Relaxed structures: YH2F

In YH2F, every Y atom was replaced by Sc, In or La. Each began in the structure of YH2F, and the atoms and the lattice relaxed within its symmetry.

InH2F (P4/mmm), relaxed in PBEsol (GPAW):
{"group": "P4/mmm", "cell": {"a": 3.756, "c": 4.288}, "sites": [["F", "1c", 0.5, 0.5, 0], ["H", "2e", 0, 0.5, 0.5], ["In", "1d", 0.5, 0.5, 0.5]]}

LaH2F (P4/mmm), held on the lattice of YH2F, relaxed in PBEsol (GPAW):
{"group": "P4/mmm", "cell": {"a": 4.232, "c": 4.29}, "sites": [["F", "1c", 0.5, 0.5, 0], ["H", "2e", 0, 0.5, 0.5], ["La", "1d", 0.5, 0.5, 0.5]]}
